Relaxed structures from a DFT study of the aqueous cleavage of the Hf-N bond of Hf(OH)3-NHHf(OH)3 (a cluster model of the oxidised surface of a nitride of Hf) by F⁻; 3 further explicit waters

They can include metastable forms and fragments. Learned potentials proposed many of the starting structures.

The reactants' complex (1 F, 13 H, 2 Hf, 1 N and 9 O atoms, charge -1, singlet), relaxed in B3LYP-D4 in a continuum of water:
26
pbc="F F F"
O 0.838 -1.784 2.838
Hf 1.362 -0.618 1.264
O 2.86 -1.731 0.503
O 2.49 0.773 2.191
N 1.194 0.758 -0.586
Hf -0.774 1.068 -1.634
O -0.803 2.323 -3.192
O -0.895 2.411 -0.017
O -2.609 0.346 -1.258
F -2.352 -1.201 0.944
O -0.588 0.457 1.767
O -0.139 -0.773 -2.418
O -0.07 -1.91 0.011
H 0.028 -1.73 3.361
H 2.757 -2.521 -0.044
H 2.562 0.895 3.146
H 1.879 0.397 -1.256
H -0.899 2.053 -4.116
H -1.753 2.844 0.096
H -2.669 -0.247 -0.469
H -1.368 -0.142 1.539
H 1.556 1.669 -0.289
H -0.787 -1.226 -2.978
H -0.73 1.285 1.219
H -0.076 -1.639 -0.952
H -1.013 -1.759 0.33

The products' complex (1 F, 13 H, 2 Hf, 1 N and 9 O atoms, charge -1, singlet), relaxed in B3LYP-D4 in a continuum of water:
26
pbc="F F F"
O 0.167 2.856 2.304
Hf 0.078 0.967 1.548
O -0.441 0.106 3.331
O -1.755 1.072 0.71
N 2.308 0.513 2.382
Hf -1.353 -0.544 -2.734
O -0.976 -1.671 -4.395
O -0.182 1.064 -2.557
O -2.715 -0.79 -1.22
F -2.758 0.431 -3.834
O 0.279 -1.207 0.838
O -0.102 -1.817 -1.617
O 1.145 1.35 -0.187
H 0.449 3.606 1.762
H 0.089 -0.423 3.94
H -2.127 0.434 0.064
H 2.384 0.682 3.388
H -0.409 -2.451 -4.324
H 0.319 1.196 -1.711
H -2.734 -1.613 -0.712
H -0.191 -1.867 1.37
H 3.032 1.083 1.936
H 2.578 -0.464 2.234
H 0.139 -1.462 -0.147
H 0.704 -2.169 -2.02
H 2.069 1.118 -0.349

An intermediate (1 F, 13 H, 2 Hf, 1 N and 9 O atoms, charge -1, singlet), relaxed in B3LYP-D4 in a continuum of water:
26
pbc="F F F"
O 0.912 0.495 3.516
Hf 1.266 0.605 1.524
O 2.527 -1.025 1.565
O 2.679 2.093 1.588
N -0.429 -0.793 0.832
Hf -1.668 -1.015 -1.078
O -2.684 -0.58 -2.798
O 0.217 -0.967 -1.998
O -1.829 -3.038 -1.125
F -3.31 -0.943 0.124
O 1.724 0.652 -0.732
O -1.603 1.264 -0.884
O -0.28 2.014 1.135
H 1.326 -0.148 4.107
H 2.816 -1.522 0.79
H 2.935 2.635 0.831
H -0.058 -1.735 0.999
H -2.757 0.291 -3.209
H 0.267 -0.91 -2.962
H -1.188 -3.593 -1.591
H 2.654 0.534 -0.973
H -1.137 -0.673 1.565
H -1.105 1.647 -0.062
H 1.177 -0.001 -1.302
H -2.424 1.763 -0.996
H -0.029 2.948 1.134

A reactant or product on its own (7 H, 2 Hf, 1 N and 6 O atoms, singlet), relaxed in B3LYP-D4 in a continuum of water:
16
pbc="F F F"
O 2.232 0.226 0.651
Hf 1.22 0.56 -1.059
O 1.689 -0.784 -2.447
O 1.539 2.41 -1.74
N -0.755 0.407 -0.52
Hf -1.513 -0.475 1.179
O 0.118 -0.719 2.287
O -2.917 0.69 1.996
O -2.389 -2.227 0.737
H 3.111 -0.177 0.692
H 1.105 -1.421 -2.881
H 1.781 2.649 -2.646
H -1.417 0.943 -1.093
H 0.967 -0.441 1.878
H -2.789 1.306 2.732
H -1.982 -2.946 0.234

A reactant or product on its own (5 H, 1 Hf, 1 N and 3 O atoms, singlet), relaxed in B3LYP-D4 in a continuum of water:
10
pbc="F F F"
N -1.016 -0.578 1.221
Hf 0.367 0.308 -0.391
O 0.723 2.016 0.208
O 2.08 -0.744 -0.51
O -0.539 0.382 -2.189
H -1.331 -1.529 0.999
H -1.862 -0.011 1.351
H -0.556 -0.627 2.137
H 2.937 -0.42 -0.198
H -0.804 1.202 -2.627

A reactant or product on its own (1 F, 3 H, 1 Hf and 3 O atoms, singlet), relaxed in B3LYP-D4 in a continuum of water:
8
pbc="F F F"
O 0.41 -1.593 -0.685
Hf 0.249 0.245 0.008
O -0.831 0.337 1.662
O -0.679 1.398 -1.308
F 2.076 0.916 0.335
H 0.171 -2.433 -0.268
H -0.598 -0.077 2.506
H -0.799 1.207 -2.249
